Relaxed structures from a DFT study of Au on Zn's site in Zn2SnO4 (P4122)

They can include metastable forms and reference structures, such as a clean host or a free molecule. Learned potentials proposed many of the starting structures, and made any amorphous part.

A periodic cell (AuO160Sn40Zn79, charge +1, atomic moments summing to 1.8 μB), relaxed in r2SCAN:
280
Lattice="6.133 12.266 -8.6148 6.133 12.266 8.6148 12.266 -6.133 -8.6148" pbc="T T T"
O 18.242 7.657 -15.21
Zn 16.934 6.085 -15.094
O 16.817 3.194 -12.999
O 16.839 6.062 -12.985
O 16.81 9.336 -13.021
Sn 15.322 4.695 -12.915
O 13.832 6.075 -12.866
Zn 18.396 10.934 -12.908
O 13.843 9.34 -12.838
O 19.916 9.496 -12.766
Zn 16.845 7.692 -11.852
Zn 13.639 -0.002 -10.767
Sn 13.694 3.06 -10.765
O 15.193 4.55 -10.849
O 12.325 4.564 -10.822
Zn 13.64 6.13 -10.766
Sn 13.7 9.194 -10.768
O 12.328 10.696 -10.825
O 15.191 10.687 -10.845
O 18.441 10.733 -10.781
Zn 19.776 12.285 -10.758
O 12.321 1.561 -10.713
O 15.189 1.571 -10.68
O 12.326 7.696 -10.717
O 15.2 7.709 -10.689
O 18.469 7.706 -10.724
Sn 19.818 9.24 -10.723
O 18.453 13.843 -10.709
O 21.331 13.857 -10.683
Zn 10.702 4.576 -9.699
Zn 16.829 4.571 -9.683
Zn 10.71 10.691 -9.708
Zn 16.826 10.718 -9.67
Zn 12.244 -4.762 -8.679
O 13.829 0.052 -8.665
O 13.842 2.922 -8.696
O 13.838 6.187 -8.673
O 7.711 9.06 -8.695
O 13.845 9.057 -8.699
O 7.695 12.328 -8.666
O 13.834 12.325 -8.664
O 19.965 12.335 -8.659
O 19.976 15.197 -8.698
O 10.696 0.054 -8.558
Zn 12.263 1.376 -8.616
Sn 15.328 1.43 -8.61
O 10.7 6.189 -8.563
O 16.838 6.192 -8.566
Zn 12.269 7.499 -8.62
Zn 18.393 7.519 -8.607
Sn 9.199 7.56 -8.619
Sn 15.334 7.564 -8.617
O 10.714 12.31 -8.58
Zn 12.274 13.639 -8.615
Zn 18.396 13.648 -8.611
Sn 15.333 13.705 -8.611
Sn 21.466 13.703 -8.615
O 10.685 2.927 -8.537
O 10.688 9.056 -8.535
O 16.822 9.059 -8.53
O 16.829 12.333 -8.546
O 16.818 15.2 -8.528
Zn 13.818 -1.566 -7.545
Zn 7.687 4.568 -7.546
Zn 13.819 4.571 -7.543
Zn 7.684 10.704 -7.537
Zn 13.827 10.702 -7.546
Zn 19.957 10.728 -7.521
Zn 19.943 16.835 -7.546
O 9.44 13.757 -6.584
O 9.325 -4.555 -6.549
Sn 10.771 -3.027 -6.473
Zn 10.893 0.012 -6.459
O 9.339 1.575 -6.548
O 12.206 1.569 -6.519
O 15.474 1.576 -6.543
Sn 10.829 3.068 -6.467
Zn 10.886 6.125 -6.464
Zn 17.021 6.135 -6.461
O 6.077 7.696 -6.512
O 9.341 7.704 -6.547
O 12.212 7.689 -6.523
O 15.474 7.708 -6.546
O 18.339 7.7 -6.512
Sn 4.699 9.186 -6.461
Sn 10.841 9.183 -6.471
Sn 16.965 9.201 -6.46
Zn 10.917 12.244 -6.472
Zn 17.021 12.271 -6.456
O 12.21 13.834 -6.512
O 15.47 13.848 -6.54
O 18.339 13.836 -6.51
O 21.605 13.844 -6.542
Sn 16.965 15.335 -6.459
Sn 10.854 15.353 -6.46
Zn 17.02 18.397 -6.459
O 9.309 -1.554 -6.374
O 12.196 -1.586 -6.414
O 9.332 4.552 -6.38
O 12.205 4.564 -6.41
O 15.469 4.557 -6.38
O 6.065 10.702 -6.392
O 9.335 10.668 -6.364
O 12.206 10.693 -6.408
O 15.468 10.687 -6.378
O 18.336 10.704 -6.401
O 12.215 16.846 -6.403
O 15.47 16.823 -6.376
O 18.34 16.835 -6.402
O 21.598 16.815 -6.375
Zn 7.694 1.554 -5.392
Zn 13.823 1.585 -5.39
Zn 7.696 7.67 -5.393
Zn 13.829 7.687 -5.393
Au 7.662 13.782 -5.407
Zn 13.834 13.824 -5.382
Zn 19.957 13.819 -5.386
Zn 19.936 19.959 -5.373
O 10.697 -0.055 -4.362
O 4.557 3.206 -4.391
O 10.686 3.202 -4.396
O 16.819 3.213 -4.392
O 4.566 6.069 -4.358
O 10.695 6.064 -4.363
O 16.832 6.075 -4.362
O 10.712 9.301 -4.391
O 16.82 9.342 -4.39
O 10.676 12.189 -4.356
O 16.829 12.206 -4.357
O 10.657 15.466 -4.394
O 16.818 15.474 -4.389
O 16.832 18.34 -4.36
O 10.715 18.352 -4.364
Zn 6.131 -1.374 -4.308
Sn 9.193 -1.425 -4.295
Sn 9.195 4.69 -4.309
Sn 15.328 4.706 -4.309
Zn 6.133 4.752 -4.308
Zn 12.265 4.756 -4.31
O 13.829 6.08 -4.254
Zn 6.092 10.801 -4.285
Sn 9.236 10.758 -4.293
Sn 15.329 10.833 -4.309
Zn 12.273 10.887 -4.308
Zn 18.396 10.892 -4.307
O 13.826 12.206 -4.256
Sn 9.204 17.008 -4.288
Zn 12.269 17.026 -4.299
Sn 15.33 16.967 -4.306
Zn 18.394 17.023 -4.303
O 13.832 18.343 -4.25
O 7.695 -0.055 -4.248
O 13.841 -0.01 -4.243
O 7.706 3.199 -4.224
O 13.839 3.219 -4.223
O 7.698 6.068 -4.248
O 7.712 9.311 -4.211
O 13.841 9.338 -4.229
O 19.974 9.337 -4.225
O 7.675 12.103 -4.186
O 19.965 12.205 -4.25
O 13.836 15.473 -4.227
O 19.977 15.467 -4.221
Zn 4.587 1.56 -3.247
Zn 10.708 1.567 -3.229
Zn 4.567 7.669 -3.216
Zn 10.708 7.658 -3.216
Zn 16.835 7.695 -3.245
Zn 10.697 13.819 -3.227
Zn 16.839 13.828 -3.234
Zn 10.712 19.973 -3.232
Zn 16.842 19.958 -3.234
Sn 7.565 3.062 -2.155
Sn 13.697 3.072 -2.153
O 2.925 4.551 -2.234
O 6.188 4.561 -2.205
O 9.056 4.552 -2.237
O 12.321 4.57 -2.208
O 15.19 4.563 -2.237
Zn 13.637 6.131 -2.157
Sn 13.693 9.198 -2.161
Sn 19.832 9.201 -2.159
O 6.193 10.692 -2.202
O 9.055 10.68 -2.229
O 12.318 10.698 -2.211
O 15.187 10.688 -2.239
O 18.457 10.695 -2.201
Zn 13.638 12.266 -2.155
Sn 13.695 15.329 -2.156
O 9.071 16.845 -2.213
O 12.324 16.832 -2.209
O 15.189 16.819 -2.238
Zn 13.643 18.399 -2.153
Sn 13.698 21.463 -2.153
Zn 7.507 -0.002 -2.149
O 2.926 1.574 -2.097
O 6.188 1.565 -2.095
O 9.06 1.576 -2.067
Zn 7.507 6.123 -2.149
O 6.186 7.69 -2.091
O 9.061 7.705 -2.063
O 12.324 7.696 -2.093
O 15.192 7.714 -2.075
O 18.456 7.697 -2.112
Sn 7.563 9.181 -2.138
Zn 7.503 12.254 -2.096
O 12.317 13.83 -2.106
O 15.189 13.84 -2.074
O 9.036 13.853 -2.074
O 12.324 19.966 -2.096
O 15.194 19.979 -2.071
Zn 4.572 4.58 -1.082
Zn 10.703 4.577 -1.082
Zn 16.833 4.569 -1.089
Zn 10.714 10.705 -1.065
Zn 16.831 10.718 -1.09
Zn 10.718 16.848 -1.067
Sn 3.084 1.411 -0.051
O 1.581 2.9 -0.077
O 7.703 2.926 -0.081
O 7.696 6.191 -0.052
O 13.826 6.19 -0.054
O 7.711 9.058 -0.076
O 13.84 9.064 -0.088
O 13.827 12.326 -0.061
O 7.708 15.198 -0.057
O 13.838 15.189 -0.087
O 13.831 18.455 -0.055
O 16.82 6.19 0.05
Zn 6.131 7.505 0.008
Zn 12.26 7.508 0.002
Sn 9.199 7.56 0.009
Sn 15.315 7.565 -0.012
O 7.697 12.329 -0.045
O 10.694 12.327 0.049
Zn 12.264 13.644 -0.001
Sn 9.201 13.707 0.002
Sn 15.331 13.699 -0.003
Zn 12.269 19.773 0
O 4.547 2.925 0.088
O 4.562 6.186 0.062
O 10.698 6.189 0.056
O 4.554 9.057 0.082
O 10.685 9.059 0.086
O 16.813 9.059 0.078
O 10.689 15.195 0.084
O 10.701 18.464 0.062
O 10.689 21.332 0.087
Zn 7.7 4.574 1.074
Zn 7.688 10.703 1.083
Zn 13.802 10.713 1.067
O 6.075 7.706 2.101
O 9.337 7.709 2.075
O 12.203 7.7 2.1
O 9.341 13.842 2.07
O 12.206 13.829 2.098
O 3.192 4.53 2.249
Zn 4.76 6.143 2.156
Sn 4.698 9.203 2.152
Sn 10.827 9.198 2.156
O 6.071 10.703 2.206
O 9.335 10.687 2.237
O 12.199 10.7 2.207
Zn 10.885 12.266 2.153
Sn 10.835 15.332 2.155
O 9.341 16.821 2.24
O 12.207 16.832 2.207
Zn 10.888 18.395 2.155
Zn 7.691 7.69 3.232
Zn 7.694 13.821 3.224
O 10.686 9.34 4.225
Sn 9.196 10.831 4.306
Zn 6.13 10.888 4.305
O 10.697 12.204 4.252
Sn 9.198 16.962 4.307
O 7.707 9.339 4.393
O 7.695 12.206 4.358
O 6.189 10.699 6.41
O 9.055 10.692 6.379
Zn 7.505 12.258 6.447

A periodic cell (AuO160Sn40Zn79, charge +3), relaxed in r2SCAN:
280
Lattice="6.133 12.266 -8.6148 6.133 12.266 8.6148 12.266 -6.133 -8.6148" pbc="T T T"
Zn 16.855 5.994 -15.124
O 16.827 6.055 -13.058
O 16.796 9.343 -13.064
O 16.8 3.173 -13.012
Sn 15.304 4.671 -12.921
O 13.842 6.078 -12.87
Zn 18.362 11.025 -12.877
O 13.86 9.34 -12.837
O 19.833 9.65 -12.755
Zn 16.749 7.672 -11.939
O 18.695 7.695 -11.231
O 15.201 4.549 -10.858
Zn 13.649 0.003 -10.767
Sn 13.695 3.055 -10.759
O 12.33 4.56 -10.821
Zn 13.64 6.118 -10.764
Sn 13.703 9.196 -10.761
O 12.332 10.694 -10.815
O 15.202 10.685 -10.836
Zn 19.764 12.34 -10.768
O 12.321 1.555 -10.707
O 15.191 1.567 -10.674
O 12.346 7.691 -10.717
O 15.231 7.718 -10.704
O 18.431 10.749 -10.74
O 18.439 13.862 -10.708
O 21.325 13.863 -10.686
Sn 19.875 9.356 -10.621
Zn 16.823 4.544 -9.671
Zn 10.704 4.574 -9.7
Zn 10.715 10.681 -9.692
Zn 16.811 10.726 -9.631
Zn 12.265 -4.768 -8.803
O 13.827 0.038 -8.657
O 13.844 2.916 -8.693
O 13.875 6.183 -8.685
O 7.727 9.065 -8.689
O 13.886 9.051 -8.704
O 7.678 12.342 -8.676
O 19.958 12.323 -8.669
O 19.968 15.184 -8.695
Zn 12.267 1.37 -8.616
Sn 15.328 1.417 -8.602
O 10.715 6.185 -8.567
O 16.908 6.22 -8.612
Zn 12.289 7.483 -8.616
Sn 9.214 7.559 -8.619
Sn 15.371 7.558 -8.631
O 13.816 12.329 -8.649
Zn 12.264 13.65 -8.6
Sn 15.315 13.711 -8.597
Zn 18.384 13.654 -8.607
Sn 21.462 13.693 -8.62
O 10.691 0.042 -8.539
O 10.693 2.92 -8.538
O 10.714 9.047 -8.535
O 16.896 9.023 -8.542
O 10.696 12.314 -8.546
O 16.814 12.341 -8.534
O 16.805 15.198 -8.521
Zn 18.458 7.492 -8.408
Zn 13.825 -1.598 -7.553
Zn 7.696 4.572 -7.546
Zn 13.823 4.569 -7.545
Zn 7.685 10.711 -7.529
Zn 13.828 10.696 -7.548
Zn 19.945 10.758 -7.477
Zn 19.916 16.814 -7.547
O 15.491 7.702 -6.559
O 9.341 13.779 -6.58
O 9.438 -4.566 -6.538
Sn 10.667 -2.909 -6.502
O 9.338 1.582 -6.549
O 12.206 1.572 -6.514
O 15.479 1.58 -6.535
Sn 10.83 3.081 -6.471
Zn 10.888 6.121 -6.464
O 6.087 7.691 -6.519
O 9.356 7.693 -6.548
O 12.231 7.676 -6.529
Sn 4.693 9.157 -6.478
Sn 10.856 9.164 -6.469
Zn 10.928 12.195 -6.465
O 12.13 13.829 -6.491
O 18.328 13.836 -6.512
O 21.597 13.827 -6.548
O 15.442 13.857 -6.528
Sn 16.954 15.337 -6.453
Sn 10.846 15.397 -6.461
Zn 17.029 18.401 -6.453
O 12.182 -1.614 -6.426
O 9.244 -1.496 -6.37
Zn 10.882 0.06 -6.45
O 9.336 4.556 -6.376
O 12.215 4.565 -6.411
O 15.476 4.566 -6.382
Zn 16.996 6.123 -6.442
O 18.328 7.698 -6.422
Sn 16.958 9.209 -6.447
O 6.025 10.708 -6.44
O 9.353 10.655 -6.38
O 12.224 10.67 -6.398
O 15.464 10.682 -6.384
O 18.321 10.713 -6.399
Zn 16.999 12.283 -6.45
O 15.472 16.83 -6.371
O 18.335 16.832 -6.394
O 21.568 16.777 -6.382
O 12.225 16.857 -6.392
O 7.939 14.082 -6.306
Zn 7.689 1.569 -5.392
Zn 13.826 1.622 -5.399
Zn 7.709 7.641 -5.4
Zn 13.837 7.685 -5.394
Zn 13.798 13.834 -5.372
Zn 19.947 13.819 -5.39
Zn 19.932 19.959 -5.358
Au 7.392 13.844 -4.454
O 10.674 -0.034 -4.359
O 4.56 3.211 -4.398
O 10.691 3.205 -4.397
O 16.825 3.22 -4.391
O 4.576 6.072 -4.369
O 10.703 6.063 -4.36
O 16.838 6.066 -4.358
O 10.725 9.3 -4.389
O 16.814 9.357 -4.387
O 10.645 12.194 -4.363
O 16.817 12.215 -4.36
O 10.605 15.481 -4.401
O 16.817 15.477 -4.386
O 16.841 18.343 -4.359
O 10.741 18.385 -4.364
Zn 6.12 -1.37 -4.295
Sn 9.163 -1.39 -4.272
Zn 6.14 4.75 -4.308
Sn 9.201 4.69 -4.302
Sn 15.334 4.708 -4.302
Zn 12.27 4.762 -4.311
Zn 6.042 10.696 -4.277
Sn 9.228 10.735 -4.311
Sn 15.32 10.84 -4.311
Zn 12.263 10.879 -4.297
Zn 18.389 10.912 -4.312
O 7.57 11.912 -4.292
O 13.81 12.205 -4.257
O 19.966 12.209 -4.253
Zn 12.285 17.041 -4.29
Sn 15.334 16.973 -4.305
Zn 18.388 17.019 -4.297
Sn 9.224 17.072 -4.306
O 7.672 -0.035 -4.229
O 13.838 0.023 -4.241
O 7.709 3.197 -4.217
O 13.842 3.232 -4.213
O 7.702 6.058 -4.241
O 13.84 6.085 -4.247
O 7.728 9.264 -4.211
O 13.853 9.331 -4.22
O 19.982 9.356 -4.249
O 13.825 15.482 -4.229
O 19.965 15.458 -4.217
O 13.844 18.353 -4.246
Zn 4.603 1.563 -3.264
Zn 16.827 7.699 -3.283
Zn 10.681 1.603 -3.208
Zn 4.567 7.654 -3.208
Zn 10.727 7.655 -3.213
Zn 10.712 13.831 -3.241
Zn 16.843 13.835 -3.236
Zn 10.727 20 -3.212
Zn 16.85 19.956 -3.23
O 9.058 4.542 -2.23
O 2.929 4.555 -2.241
O 6.184 4.559 -2.204
O 12.324 4.583 -2.199
O 15.199 4.573 -2.222
Zn 13.643 6.134 -2.161
O 18.468 7.701 -2.183
Sn 13.715 9.2 -2.155
Sn 19.838 9.213 -2.199
O 6.182 10.649 -2.18
O 9.055 10.683 -2.233
O 12.333 10.693 -2.205
O 15.202 10.689 -2.233
O 18.46 10.702 -2.215
Zn 13.639 12.276 -2.162
Sn 13.704 15.334 -2.158
O 12.334 16.839 -2.217
O 15.194 16.819 -2.24
O 9.095 16.898 -2.221
Zn 13.662 18.408 -2.153
Zn 7.488 0.007 -2.122
O 2.927 1.574 -2.138
O 6.171 1.569 -2.077
O 9.043 1.57 -2.054
Sn 7.556 3.061 -2.148
Sn 13.695 3.088 -2.143
Zn 7.515 6.11 -2.141
O 6.188 7.671 -2.087
O 9.082 7.695 -2.058
O 12.347 7.7 -2.076
O 15.224 7.715 -2.067
Sn 7.574 9.149 -2.144
O 12.315 13.841 -2.111
O 15.192 13.839 -2.076
O 9.05 13.92 -2.053
O 12.336 19.972 -2.088
O 15.208 19.984 -2.069
Sn 13.713 21.468 -2.144
Zn 7.522 12.137 -2.016
Zn 16.851 4.546 -1.09
Zn 4.572 4.587 -1.087
Zn 10.702 4.574 -1.075
Zn 10.726 10.69 -1.068
Zn 16.851 10.749 -1.114
Zn 10.756 16.862 -1.061
Sn 3.083 1.409 -0.113
O 1.556 2.879 -0.122
O 7.681 2.925 -0.069
O 7.73 9.055 -0.08
O 13.903 9.069 -0.072
O 13.825 12.338 -0.076
O 13.84 15.192 -0.089
O 13.844 18.456 -0.058
O 7.707 6.191 -0.049
O 13.862 6.187 -0.035
Zn 6.139 7.502 0.007
Zn 12.277 7.496 0.004
Sn 9.215 7.554 0.01
Sn 15.344 7.554 -0.025
O 7.703 12.338 -0.033
O 10.71 12.318 0.043
Sn 9.235 13.699 0.004
Zn 12.273 13.658 -0.005
Sn 15.334 13.705 -0.007
O 7.657 15.158 -0.013
Zn 12.283 19.768 -0.002
O 4.513 2.928 0.099
O 4.569 6.182 0.067
O 10.716 6.186 0.064
O 16.887 6.214 0.091
O 4.55 9.047 0.088
O 16.915 9.013 0.108
O 10.71 9.052 0.087
O 10.68 15.209 0.082
O 10.708 18.468 0.059
O 10.679 21.326 0.076
Zn 13.747 10.742 1.038
Zn 7.713 4.582 1.078
Zn 7.701 10.669 1.104
O 6.091 7.72 2.096
O 9.355 7.707 2.077
O 12.235 7.706 2.093
O 9.343 13.843 2.065
O 12.206 13.83 2.09
Zn 10.898 18.39 2.147
O 3.192 4.566 2.24
Zn 4.786 6.166 2.152
Sn 4.701 9.206 2.153
Sn 10.839 9.194 2.157
O 6.07 10.712 2.195
O 9.345 10.683 2.234
O 12.199 10.703 2.217
Zn 10.889 12.268 2.159
Sn 10.841 15.336 2.154
O 9.342 16.824 2.232
O 12.214 16.831 2.203
Zn 7.703 7.693 3.233
Zn 7.721 13.823 3.26
O 10.704 9.337 4.227
O 10.698 12.206 4.247
Sn 9.209 10.821 4.306
Zn 6.139 10.878 4.3
O 7.707 12.19 4.346
Sn 9.207 16.977 4.3
O 7.715 9.34 4.397
O 6.198 10.702 6.413
O 9.068 10.7 6.382
Zn 7.516 12.249 6.408

A periodic cell (AuO160Sn40Zn79, charge -1), relaxed in r2SCAN:
280
Lattice="6.133 12.266 -8.6148 6.133 12.266 8.6148 12.266 -6.133 -8.6148" pbc="T T T"
O 18.197 7.811 -15.425
Zn 16.984 6.139 -15.09
O 16.799 9.338 -13.054
O 16.813 3.189 -13.001
O 16.812 6.044 -12.975
Sn 15.319 4.686 -12.92
O 13.823 6.069 -12.868
Zn 18.423 10.875 -12.93
O 13.842 9.341 -12.845
O 19.94 9.486 -12.777
Zn 16.895 7.693 -11.89
O 15.192 10.689 -10.85
Zn 13.648 0 -10.765
Sn 13.692 3.064 -10.764
O 15.184 4.549 -10.846
O 12.323 4.568 -10.82
Zn 13.652 6.133 -10.773
Sn 13.709 9.191 -10.777
Sn 19.837 9.216 -10.772
O 12.332 10.687 -10.833
O 18.445 10.716 -10.777
Zn 19.771 12.262 -10.772
O 12.323 1.563 -10.714
O 15.19 1.578 -10.681
O 12.33 7.694 -10.718
O 15.213 7.713 -10.699
O 18.455 7.708 -10.681
O 18.456 13.84 -10.71
O 21.331 13.859 -10.683
Zn 10.7 4.584 -9.701
Zn 16.822 4.563 -9.677
Zn 10.71 10.708 -9.706
Zn 16.834 10.716 -9.686
Zn 12.236 -4.772 -8.735
O 13.831 0.05 -8.663
O 13.84 2.925 -8.696
O 13.84 6.192 -8.675
O 7.716 9.079 -8.688
O 13.847 9.057 -8.704
O 7.709 12.326 -8.701
O 13.841 12.324 -8.677
O 19.964 12.336 -8.659
O 19.976 15.197 -8.701
O 10.697 0.073 -8.567
Zn 12.27 1.368 -8.612
Sn 15.327 1.423 -8.609
O 10.697 6.198 -8.567
O 16.84 6.193 -8.558
Zn 12.269 7.507 -8.621
Zn 18.396 7.543 -8.606
Sn 9.197 7.576 -8.614
Sn 15.341 7.567 -8.628
O 10.716 12.313 -8.607
O 16.832 12.331 -8.552
Zn 12.263 13.641 -8.611
Zn 18.399 13.644 -8.617
Sn 15.335 13.702 -8.617
Sn 21.468 13.699 -8.62
O 10.685 2.938 -8.539
O 10.692 9.06 -8.538
O 16.813 9.07 -8.523
O 16.825 15.198 -8.531
Zn 13.826 -1.587 -7.514
Zn 7.688 4.577 -7.546
Zn 13.823 4.573 -7.546
Zn 13.817 10.709 -7.549
Zn 19.955 10.71 -7.546
Zn 7.696 10.757 -7.503
Zn 19.949 16.838 -7.546
O 9.302 -4.535 -6.562
O 15.473 7.71 -6.551
O 9.484 13.808 -6.604
Sn 10.759 -2.985 -6.527
O 9.343 1.587 -6.55
O 12.21 1.591 -6.522
O 15.467 1.583 -6.543
Sn 10.834 3.082 -6.474
Zn 10.89 6.142 -6.463
Zn 17.023 6.133 -6.465
O 6.075 7.695 -6.513
O 9.35 7.706 -6.545
O 12.213 7.703 -6.527
O 18.337 7.705 -6.509
Sn 4.691 9.19 -6.462
Sn 10.839 9.206 -6.472
Sn 16.96 9.206 -6.46
Zn 10.871 12.29 -6.452
Zn 17.027 12.271 -6.463
O 12.258 13.843 -6.526
O 15.486 13.845 -6.545
O 18.343 13.839 -6.515
O 21.602 13.841 -6.546
Sn 10.839 15.324 -6.467
Sn 16.967 15.336 -6.462
Zn 17.019 18.393 -6.456
O 9.29 -1.523 -6.382
O 12.176 -1.527 -6.436
Zn 10.894 0.036 -6.445
O 6.081 4.568 -6.404
O 9.336 4.56 -6.384
O 12.208 4.58 -6.415
O 15.469 4.558 -6.382
O 6.05 10.683 -6.404
O 12.202 10.713 -6.419
O 15.466 10.691 -6.38
O 18.34 10.702 -6.406
O 12.209 16.834 -6.404
O 15.469 16.819 -6.376
O 18.34 16.834 -6.403
O 21.589 16.813 -6.378
O 9.336 10.664 -6.328
Zn 7.7 1.55 -5.391
Zn 13.824 1.57 -5.386
Zn 7.698 7.681 -5.392
Zn 13.828 7.691 -5.397
Au 7.165 13.298 -5.377
Zn 13.837 13.827 -5.391
Zn 19.958 13.821 -5.391
Zn 19.953 19.953 -5.382
O 10.712 -0.063 -4.355
O 4.559 3.208 -4.392
O 10.69 3.205 -4.402
O 16.816 3.212 -4.387
O 4.571 6.076 -4.367
O 10.699 6.063 -4.365
O 16.83 6.078 -4.366
O 10.74 9.286 -4.389
O 16.821 9.342 -4.391
O 16.84 12.211 -4.363
O 10.702 15.484 -4.384
O 16.822 15.476 -4.39
O 10.701 18.346 -4.356
O 16.825 18.339 -4.355
Zn 6.136 -1.378 -4.308
Sn 9.205 -1.428 -4.3
O 7.702 -0.058 -4.25
Sn 9.197 4.692 -4.313
Sn 15.328 4.706 -4.313
Zn 6.135 4.758 -4.306
Zn 12.267 4.755 -4.312
O 7.703 6.067 -4.257
O 13.829 6.08 -4.261
Zn 6.138 10.847 -4.285
Sn 15.338 10.839 -4.312
Zn 12.298 10.892 -4.329
Zn 18.404 10.891 -4.31
O 10.734 12.174 -4.333
O 13.848 12.215 -4.256
O 19.968 12.211 -4.258
Sn 9.191 16.975 -4.296
Zn 12.253 17.015 -4.304
Sn 15.324 16.966 -4.307
Zn 18.391 17.024 -4.303
O 13.841 -0.006 -4.243
O 7.715 3.197 -4.231
O 13.836 3.222 -4.227
O 7.732 9.295 -4.203
O 13.847 9.341 -4.236
O 19.982 9.341 -4.231
Sn 9.278 10.755 -4.237
O 13.849 15.471 -4.222
O 19.968 15.464 -4.221
O 13.825 18.339 -4.248
O 7.806 12.058 -3.947
Zn 10.678 13.823 -3.251
Zn 4.581 1.559 -3.233
Zn 10.718 1.56 -3.237
Zn 4.575 7.682 -3.22
Zn 10.7 7.657 -3.212
Zn 16.832 7.696 -3.241
Zn 16.843 13.831 -3.236
Zn 10.707 19.958 -3.232
Zn 16.84 19.955 -3.226
O 2.937 4.573 -2.252
O 15.183 10.696 -2.251
Sn 7.569 3.059 -2.159
Sn 13.698 3.067 -2.158
O 9.065 4.546 -2.243
O 6.2 4.563 -2.218
O 12.321 4.568 -2.211
O 15.186 4.561 -2.244
Zn 13.637 6.132 -2.159
Sn 13.692 9.199 -2.165
Sn 19.853 9.213 -2.159
O 9.117 10.576 -2.171
O 6.178 10.657 -2.169
O 12.332 10.701 -2.209
O 18.463 10.705 -2.219
Zn 13.636 12.273 -2.163
Sn 13.691 15.332 -2.157
O 12.332 16.841 -2.199
O 15.189 16.823 -2.237
O 9.076 16.862 -2.2
Zn 13.641 18.405 -2.153
Zn 7.507 -0.006 -2.15
O 2.934 1.581 -2.081
O 6.202 1.56 -2.112
O 9.071 1.576 -2.075
Zn 7.512 6.119 -2.148
O 6.189 7.678 -2.088
O 9.055 7.666 -2.054
O 12.321 7.694 -2.101
O 15.179 7.708 -2.087
O 18.466 7.711 -2.135
Sn 7.568 9.172 -2.136
O 12.317 13.835 -2.106
O 15.195 13.85 -2.075
O 12.324 19.975 -2.095
O 15.191 19.981 -2.069
Sn 13.696 21.475 -2.144
Zn 7.484 12.234 -2.022
O 9.074 13.869 -2.045
Zn 4.58 4.577 -1.082
Zn 10.704 4.574 -1.082
Zn 16.833 4.568 -1.091
Zn 16.832 10.739 -1.107
Zn 10.708 16.85 -1.078
Zn 10.74 10.694 -1.046
O 1.606 2.944 -0.109
O 7.724 2.929 -0.093
O 13.814 6.19 -0.06
O 7.702 9.038 -0.062
O 13.806 9.058 -0.094
O 13.828 12.333 -0.062
O 7.711 15.197 -0.073
O 13.844 15.197 -0.085
O 13.832 18.466 -0.051
Sn 3.085 1.441 0.005
O 7.695 6.179 -0.043
O 16.794 6.183 0.023
Zn 6.131 7.499 0.014
Zn 12.256 7.511 0.001
Sn 9.194 7.55 0.016
Sn 15.308 7.57 -0.013
O 16.715 9.118 0.023
O 7.707 12.332 -0.012
Zn 12.263 13.647 -0.007
Sn 9.212 13.717 0.004
Sn 15.332 13.705 -0.007
Zn 12.268 19.789 0.003
O 4.595 2.947 0.05
O 4.566 6.193 0.051
O 10.698 6.182 0.061
O 10.688 9.041 0.101
O 4.547 9.054 0.092
O 10.703 12.326 0.066
O 10.705 15.201 0.094
O 10.708 18.466 0.061
O 10.685 21.328 0.08
Zn 7.682 4.56 1.077
Zn 7.689 10.69 1.085
Zn 13.797 10.709 1.056
O 6.064 7.693 2.11
O 9.332 7.701 2.084
O 12.199 7.69 2.11
O 9.345 13.846 2.075
O 12.213 13.829 2.102
Zn 10.894 18.398 2.149
O 3.215 4.569 2.237
Zn 4.741 6.119 2.157
Sn 4.695 9.195 2.159
Sn 10.83 9.189 2.165
O 6.07 10.696 2.211
O 9.335 10.678 2.238
O 12.198 10.694 2.208
Zn 10.89 12.266 2.155
Sn 10.843 15.333 2.157
O 9.342 16.821 2.233
Zn 7.679 7.687 3.238
Zn 7.695 13.823 3.225
O 10.686 9.333 4.229
Sn 9.2 10.827 4.304
Zn 6.13 10.892 4.31
O 10.699 12.203 4.251
Sn 9.202 16.972 4.299
O 7.705 9.338 4.395
O 7.702 12.206 4.355
O 6.193 10.711 6.404
O 9.065 10.682 6.367
Zn 7.542 12.269 6.453
